Relaxed structures from a DFT study of an N vacancy near the interface of Al2O3 on GaN(0001)

They can include metastable forms and reference structures, such as a clean host or a free molecule. Learned potentials proposed many of the starting structures, and made any amorphous part.

A periodic cell (Al104Ga150H8N149O158, charge +2, net moment 1 μB), relaxed in HSE06:
569
Lattice="11.037 11.47 0 -11.92 11.47 0 -0.3313 -0.3754 23.6772" pbc="T T T"
N -3.624 5.498 0.042
N 0.787 10.086 0.039
N 0.35 21.574 0.038
N 2.532 4.016 0.069
N -0.529 4.785 0.125
N 8.294 13.929 0.117
N -3.194 13.961 0.114
N 2.07 15.471 0.069
N -1 16.267 0.105
N 0.332 1.697 0.194
N 4.756 6.268 0.205
N 6.974 8.544 0.168
N -4.527 8.56 0.152
N -7.584 9.371 0.179
N 3.906 9.363 0.185
N 6.097 11.646 0.228
N -5.387 11.654 0.234
N -0.122 13.167 0.194
N 4.297 17.738 0.16
N 1.231 18.537 0.249
N 1.675 7.064 0.254
N -1.445 7.836 0.295
N -2.33 10.898 0.274
N 9.153 10.892 0.283
N -1.882 19.312 0.297
Ga -8.932 10.637 0.744
Ga 2.535 10.63 0.741
Ga -6.781 12.94 0.683
Ga 4.707 12.959 0.674
Ga -9.771 13.677 0.702
Ga 1.711 13.661 0.702
Ga 6.903 15.213 0.675
Ga 3.864 15.943 0.744
Ga -1.012 3.016 0.776
Ga 4.29 4.469 0.781
Ga 1.215 5.243 0.8
Ga -1.91 6.005 0.803
Ga -4.931 6.752 0.768
Ga 3.443 7.594 0.833
Ga 0.326 8.36 0.838
Ga -5.819 9.827 0.826
Ga 5.649 9.86 0.835
Ga -0.518 11.336 0.796
Ga -1.444 14.48 0.788
Ga -4.627 15.048 0.786
Ga 0.8 16.713 0.794
Ga 3.041 19.047 0.815
Ga -0.075 19.857 0.839
Ga -0.956 22.824 0.805
Ga 6.417 6.888 0.914
Ga -2.805 9.084 0.884
Ga 8.689 9.109 0.909
Ga -3.622 12.18 0.857
Ga 7.855 12.21 0.854
Ga -2.164 17.54 0.919
N 2.109 2.21 2.671
N -0.983 2.978 2.723
N 4.3 4.498 2.732
N 1.223 5.269 2.741
N -4.956 6.793 2.727
N -8.94 10.63 2.705
N 2.535 10.624 2.705
N -0.532 11.379 2.737
N 10.951 11.381 2.741
N -6.738 12.923 2.667
N 4.737 12.916 2.661
N 1.664 13.676 2.67
N -1.424 14.451 2.728
N -4.528 15.206 2.705
N 6.946 15.204 2.672
N 3.856 15.965 2.705
N 0.774 16.737 2.734
N -1.874 6.021 2.751
N 6.518 6.801 2.798
N 3.43 7.569 2.763
N 0.345 8.335 2.77
N -2.764 9.099 2.805
N 8.721 9.099 2.82
N -5.837 9.863 2.76
N 5.645 9.859 2.764
N -3.636 12.173 2.777
N 7.841 12.166 2.777
N -2.303 17.496 2.8
N 2.988 19.038 2.75
N -0.094 19.808 2.767
Ga -8.497 12.411 3.349
Ga 2.986 12.409 3.344
Ga 5.192 14.692 3.332
Ga 0.348 1.708 3.363
Ga 2.53 3.98 3.374
Ga -0.546 4.757 3.389
Ga -3.646 5.504 3.36
Ga 4.724 6.274 3.405
Ga 1.656 7.049 3.403
Ga -1.43 7.807 3.394
Ga -4.529 8.571 3.407
Ga 6.958 8.609 3.449
Ga -7.613 9.361 3.375
Ga 3.859 9.367 3.384
Ga 0.789 10.115 3.406
Ga -2.302 10.883 3.406
Ga 9.178 10.904 3.41
Ga -5.418 11.656 3.376
Ga 6.06 11.67 3.375
Ga -0.086 13.163 3.366
Ga -3.18 13.943 3.405
Ga 8.277 13.964 3.372
Ga -6.31 14.685 3.369
Ga 2.107 15.447 3.361
Ga -0.96 16.206 3.426
Ga -4.083 16.977 3.395
Ga 4.317 17.746 3.357
Ga 1.231 18.518 3.397
Ga -1.855 19.31 3.432
Ga 0.355 21.595 3.407
N 0.344 1.697 5.316
N 2.535 3.987 5.325
N -0.54 4.753 5.338
N -3.636 5.519 5.31
N 4.751 6.293 5.335
N 1.659 7.046 5.345
N -1.422 7.811 5.34
N -4.518 8.59 5.347
N -7.615 9.358 5.321
N 3.862 9.36 5.328
N 0.779 10.108 5.346
N -2.3 10.885 5.349
N 9.181 10.885 5.348
N -5.406 11.654 5.319
N 6.072 11.655 5.318
N -8.499 12.409 5.303
N 2.977 12.408 5.3
N -0.099 13.163 5.318
N -3.184 13.942 5.342
N 8.293 13.944 5.323
N -6.281 14.698 5.309
N 5.196 14.696 5.289
N 2.092 15.455 5.316
N -4.075 16.989 5.325
N 4.313 17.76 5.308
N 1.218 18.512 5.339
N 0.34 21.577 5.343
N 6.964 8.595 5.369
N -0.98 16.219 5.358
N -1.861 19.283 5.359
Ga 4.304 4.5 5.947
Ga 3.87 15.97 5.928
Ga -0.09 -0.08 5.994
Ga 2.098 2.203 5.978
Ga -0.977 2.968 5.977
Ga 1.215 5.265 5.994
Ga -1.875 6.026 5.968
Ga -4.953 6.796 5.953
Ga 6.524 6.802 5.969
Ga -8.047 7.567 5.953
Ga 3.419 7.576 5.968
Ga 0.336 8.324 5.994
Ga -2.739 9.092 5.98
Ga 8.745 9.104 5.996
Ga -5.848 9.869 5.966
Ga 5.625 9.88 5.974
Ga -8.936 10.629 5.976
Ga 2.537 10.634 5.981
Ga -0.534 11.385 6.002
Ga -3.638 12.145 5.978
Ga 7.843 12.16 5.965
Ga -6.738 12.913 5.96
Ga 4.738 12.923 5.952
Ga 1.66 13.671 5.978
Ga -1.409 14.428 5.998
Ga -4.518 15.208 5.973
Ga 6.958 15.211 5.953
Ga 0.788 16.732 6
Ga -2.309 17.497 5.985
Ga -0.092 19.795 5.998
N 2.093 2.202 7.934
N -0.966 2.957 7.933
N -4.071 3.741 7.899
N 4.311 4.514 7.88
N -1.876 6.022 7.915
N -4.942 6.814 7.895
N 6.538 6.818 7.902
N -8.054 7.571 7.898
N 3.421 7.579 7.909
N 0.343 8.315 7.944
N -2.72 9.092 7.927
N 8.762 9.095 7.933
N -5.851 9.884 7.911
N 5.628 9.884 7.91
N -8.949 10.625 7.92
N 2.526 10.632 7.925
N -11.998 11.375 7.942
N -3.636 12.137 7.926
N 7.852 12.145 7.911
N -6.748 12.921 7.899
N 4.728 12.922 7.895
N 1.65 13.668 7.934
N -1.402 14.419 7.948
N -4.512 15.212 7.912
N 3.868 15.979 7.869
N -2.317 17.492 7.924
N -0.096 19.783 7.942
N 1.212 5.264 7.959
N -0.522 11.375 7.954
N 0.774 16.73 7.962
Ga -2.745 2.459 8.541
Ga 2.564 3.983 8.541
Ga -6.713 6.296 8.49
Ga 4.763 6.307 8.496
Ga -4.506 8.616 8.52
Ga 6.974 8.622 8.523
Ga -7.618 9.359 8.541
Ga 3.858 9.372 8.545
Ga -3.185 13.92 8.543
Ga -6.294 14.702 8.513
Ga 5.19 14.704 8.507
Ga 2.129 15.444 8.544
Ga 0.337 1.672 8.616
Ga -0.579 4.751 8.58
Ga -3.639 5.527 8.559
Ga 1.671 7.058 8.582
Ga -1.419 7.788 8.586
Ga -10.692 10.086 8.611
Ga 0.786 10.084 8.621
Ga -2.288 10.877 8.588
Ga 9.192 10.888 8.581
Ga -5.418 11.672 8.573
Ga 6.072 11.678 8.55
Ga -8.502 12.398 8.575
Ga 2.977 12.403 8.589
Ga -0.091 13.135 8.639
Ga -1.017 16.218 8.583
Ga -4.083 17.003 8.566
Ga 1.236 18.527 8.576
Ga -1.855 19.262 8.589
N -6.698 6.311 10.413
N 4.78 6.33 10.413
N 6.99 8.672 10.45
N -6.3 14.722 10.438
N 5.189 14.721 10.434
N -2.738 2.463 10.475
N 2.599 3.981 10.497
N -3.665 5.53 10.52
N -1.412 7.753 10.537
N -4.495 8.666 10.45
N -7.629 9.366 10.478
N 3.852 9.388 10.48
N -2.267 10.886 10.535
N 9.218 10.893 10.523
N -5.452 11.725 10.528
N 6.058 11.722 10.488
N -8.529 12.388 10.525
N 2.956 12.399 10.544
N -3.181 13.926 10.471
N 2.157 15.44 10.501
N -4.113 17.008 10.522
N -1.852 19.228 10.538
N 0.33 1.638 10.6
N -0.603 4.747 10.553
N 1.699 7.029 10.564
N -10.682 10.021 10.572
N 0.801 10.018 10.584
N -0.093 13.101 10.636
N -1.046 16.216 10.551
N 1.256 18.5 10.553
Ga 1.221 5.216 11.006
Ga -4.531 15.19 11.032
Ga 0.784 16.687 10.99
Ga 2.108 2.209 11.15
Ga -1.006 2.934 11.142
Ga -4.089 3.718 11.06
Ga 4.373 4.567 11.065
Ga -4.967 6.865 11.065
Ga 6.508 6.88 11.078
Ga -7.988 7.577 11.086
Ga 3.49 7.601 11.081
Ga -2.709 9.105 11.096
Ga 8.775 9.119 11.088
Ga -5.855 9.916 11.069
Ga 5.634 9.935 11.055
Ga -1.445 14.397 11.133
Ga 3.933 16.019 11.07
Ga -8.944 10.604 11.197
Ga 2.536 10.617 11.219
Ga -3.645 12.146 11.171
Ga 7.843 12.151 11.171
Ga -6.807 13 11.18
Ga 4.717 12.98 11.155
Ga 1.682 13.684 11.218
Ga -0.102 19.709 11.244
Ga -1.945 6.021 11.273
Ga 0.335 8.233 11.252
Ga -11.989 11.279 11.289
Ga -0.512 11.263 11.31
Ga -2.388 17.496 11.262
H -3.6 12.128 12.711
H 7.892 12.12 12.711
O 1.103 5.005 12.838
O -4.892 7.362 12.833
O 6.59 7.423 12.836
O -4.615 14.817 12.847
O 0.681 16.509 12.819
O -7.595 7.469 12.887
O 3.905 7.555 12.878
O -2.407 8.945 12.922
O -6.162 9.957 12.883
O 5.345 10.052 12.867
O 6.877 14.827 12.882
O 4.307 16.194 12.925
O -7.112 16.295 12.901
O -2.827 20.46 12.919
O 1.823 2.4 12.981
O 4.416 13.309 12.951
O -7.251 13.493 12.953
O -1.067 3 13.085
O -2.434 6.126 13.138
O -0.245 10.683 13.106
O -8.917 10.82 13.077
O 2.554 10.844 13.104
O 1.405 13.948 13.066
O -1.523 14.472 13.063
O -2.888 17.63 13.117
O -0.68 22.207 13.092
O 0.222 7.828 13.15
O -0.198 19.339 13.154
Al -3.338 7.656 13.663
Al 5.158 14.727 13.748
Al -6.307 14.81 13.722
Al -3.765 19.171 13.651
Al 0.559 3.541 13.768
Al -6.184 8.345 13.803
Al 5.306 8.449 13.798
Al 0.061 15.077 13.768
Al -2.74 2.908 13.887
Al 4.071 6.118 13.891
Al 0.855 6.366 13.927
Al 4.182 10.983 13.921
Al -3.199 14.35 13.857
Al 3.589 17.504 13.919
Al 0.419 17.86 13.912
Al -7.331 10.835 13.954
Al -0.909 9.173 14.072
Al -1.333 20.701 14.058
Al 1.136 11.075 14.328
Al -10.337 11.159 14.295
Al -8.954 13.819 14.356
Al 2.349 13.864 14.583
O 2.464 6.203 14.724
O -3.239 12.791 14.746
O -4.523 8.603 14.849
O 6.994 8.65 14.847
O 8.226 12.817 14.776
O -0.721 16.706 14.775
O 1.989 17.66 14.768
O -0.26 5.268 14.864
Al -2.114 5.739 14.913
O -7.776 15.067 14.944
Al -2.565 17.218 14.879
O -7.237 9.377 14.985
O 4.282 9.485 14.959
O -6.371 11.92 14.961
O 3.659 15.028 15.015
O -6.389 6.826 15.058
O 5.087 6.909 15.07
O -1.856 7.623 15.108
O 5.11 11.961 15.054
O -2.947 15.501 15.123
O -2.251 19.109 15.085
O 0.453 0.791 15.208
O -2.509 4.036 15.178
O 0.698 9.55 15.24
O -2.042 10.226 15.206
O 9.478 10.283 15.232
O -8.833 12.193 15.17
O -0.001 12.215 15.192
O 2.614 12.214 15.244
O -5.241 14.419 15.173
O 6.204 14.457 15.243
O 0.29 21.115 15.221
O 1.459 3.118 15.284
Al -1.76 11.941 15.358
Al 9.738 12.016 15.387
O 0.852 14.622 15.384
Al -4.885 12.622 15.554
Al 6.599 12.662 15.614
O -3.93 5.956 15.697
O -4.381 17.426 15.65
Al -3.528 9.633 15.919
Al 7.997 9.658 15.932
Al -4.988 7.315 16.128
Al 6.529 7.351 16.106
Al -4.454 15.682 16.211
Al -4.013 4.236 16.287
Al 2.497 6.54 16.454
O -4.227 11.088 16.533
Al -7.407 12.301 16.458
Al 4.073 12.319 16.522
Al 1.979 17.936 16.519
Al 0.694 2.065 16.605
Al 4.124 9.202 16.642
O 7.274 11.095 16.568
Al -0.564 16.454 16.558
Al -0.092 5.201 16.656
Al -7.424 9.137 16.673
Al 0.17 13.393 16.651
Al -7.648 15.422 16.651
Al 3.917 15.413 16.74
O -1.102 1.58 16.81
O 0.784 6.717 16.802
O 2.685 8.232 16.84
O -1.59 12.854 16.849
O -8.921 8.202 16.862
Al 0.952 8.898 16.873
O -2.151 17.27 16.88
O 0.322 17.86 16.933
Al 0.556 20.617 16.874
O -1.706 5.859 16.998
Al -1.908 7.631 17.019
Al -2.269 19.067 16.983
O -3.544 8.294 17.092
O -3.908 19.756 17.067
O -5.775 12.896 17.165
O 5.73 12.917 17.239
O -6.046 15.972 17.231
O -8.102 13.831 17.254
O 3.375 13.828 17.311
O 3.191 5.212 17.388
O -6.175 8.031 17.356
O 5.382 8.098 17.356
O -7.514 10.75 17.443
O 5.485 15.986 17.386
O 2.804 16.669 17.431
O -1.119 20.353 17.419
O 0.187 3.69 17.49
O -0.754 8.897 17.453
O 4.015 10.765 17.492
O -0.509 14.982 17.521
O -3.415 15.264 17.704
O -2.961 3.846 17.774
Al -1.969 2.454 18.028
Al -4.78 11.829 18.047
Al -2.353 13.908 18.002
Al 6.703 11.807 18.085
O 1.058 12.85 18.143
O -10.381 12.927 18.148
O 1.535 9.784 18.462
O -9.929 9.883 18.474
Al -2.808 16.811 18.55
Al -2.417 5.375 18.715
O 8.067 12.626 18.749
O -3.441 12.651 18.743
Al -8.676 13.778 18.913
O -2.224 18.622 18.937
Al 2.843 13.777 18.993
Al -6.087 16.103 18.991
O -1.808 7.228 19.051
Al -6.423 7.675 19.074
Al 5.088 7.693 19.051
Al -1.219 9.299 19.132
Al -1.608 20.828 19.069
O -5.584 10.8 19.233
Al 1.087 11.397 19.187
Al -10.374 11.478 19.209
Al 5.442 16.108 19.21
Al -7.398 10.654 19.343
O 5.936 10.757 19.275
O -0.641 11.014 19.329
O -1.063 22.539 19.271
Al 0.327 3.505 19.356
O 2.167 3.691 19.405
Al 2.936 5.334 19.372
O 4.665 6.012 19.364
O -7.751 8.816 19.42
O -2.807 10.13 19.397
O 8.718 10.101 19.394
Al 4.107 10.645 19.377
Al -0.153 14.911 19.387
O 1.668 15.137 19.369
Al 2.476 16.781 19.374
O 4.195 17.482 19.445
O -0.917 2.24 19.465
O -0.773 4.973 19.463
O 1.659 6.633 19.457
O 3.762 8.803 19.469
O -1.396 13.661 19.518
O -1.254 16.393 19.479
O -4.438 16.706 19.474
O 1.217 18.111 19.469
O 2.949 12.05 19.608
O -8.525 12.087 19.602
Al 1.483 19.918 19.638
O -3.949 5.2 19.718
Al 1.939 8.438 19.66
Al -2.08 11.961 19.678
Al 9.438 12.004 19.692
O 4.35 14.746 19.688
O -7.092 14.786 19.653
Al -0.651 18.126 19.775
Al -0.221 6.676 19.852
O -5.002 8.108 19.947
Al 7.146 9.647 19.873
Al -4.387 9.698 19.872
O 6.519 8.051 19.967
O 0.103 8.496 20.11
O -0.356 19.976 20.053
O -10.347 11.203 21.135
O 1.143 11.158 21.133
Al -4.313 16.619 21.221
O 0.546 3.639 21.309
O 3.113 5.138 21.313
O -7.514 10.623 21.317
O 3.986 10.62 21.34
O -5.205 13.571 21.333
O 0.061 15.086 21.326
O 2.586 16.6 21.305
O -2.63 12.118 21.422
O 8.884 12.103 21.416
O 6.283 13.558 21.352
O 2.037 8.628 21.482
O -9.462 8.658 21.46
O 2.943 13.745 21.544
Al -6.682 14.439 21.502
O 5.356 16.24 21.539
O -1.155 17.799 21.536
O -2.52 3.854 21.591
O -0.71 6.316 21.582
O 7.276 9.698 21.65
O -4.264 9.769 21.643
O -8.475 13.768 21.564
Al 4.789 14.412 21.557
O -3.044 15.4 21.595
O -6.01 16.279 21.637
Al -3.885 5.131 21.655
O -3.478 6.924 21.735
O -6.668 7.645 21.745
Al -8.749 11.936 21.667
Al 2.712 11.915 21.667
Al 2.252 3.652 21.841
O 4.841 7.63 21.772
O -1.468 9.262 21.753
Al 0.468 9.578 21.765
Al 1.776 15.105 21.849
O -3.923 18.268 21.803
O -1.888 20.71 21.772
Al 0.032 21.071 21.766
Al -0.874 4.515 21.917
Al 6.627 8.035 21.902
Al -4.864 8.073 21.89
Al -3.605 13.61 21.896
Al 7.893 13.611 21.912
Al -1.34 16.014 21.872
Al 4.521 5.894 22.022
Al -7.831 9.006 21.998
Al 3.66 8.999 21.999
Al 4.025 17.364 21.97
Al -1.871 7.527 22.146
Al -2.731 10.477 22.128
Al 8.776 10.473 22.139
Al -2.298 18.982 22.145
H -0.022 1.303 22.853
H 1.339 6.725 22.914
H -5.683 11.239 22.893
H 5.791 11.245 22.886
H -0.476 12.774 22.852
H 0.904 18.192 22.908
N -8.833 11.995 23.648
N 4.807 14.335 23.65
N 2.642 11.981 23.651
N -6.659 14.36 23.671
